Relaxed surfaces of FeTi2Zn2 (I4/mmm)

Miller indices refer to the conventional cell with roughly a = 2.9 Å, c = 17.1 Å. A slab's termination, or an adsorbate's site, needn't be the most stable one. Unless it was free, the lattice is the bulk crystal's, which may come from another functional.

A (001) slab (2 Fe, 4 Ti and 4 Zn atoms), relaxed in r2SCAN:
10
Lattice="3.0036 0 0 0 3.0036 0 0 0 29.295" pbc="T T F"
Zn 1.502 1.502 7.46
Ti 0 0 9.166
Fe 1.502 1.502 10.673
Ti 0 0 12.073
Zn 1.502 1.502 13.908
Zn 0 0 15.387
Ti 1.502 1.502 17.222
Fe 0 0 18.625
Ti 1.502 1.502 20.128
Zn 0 0 21.835
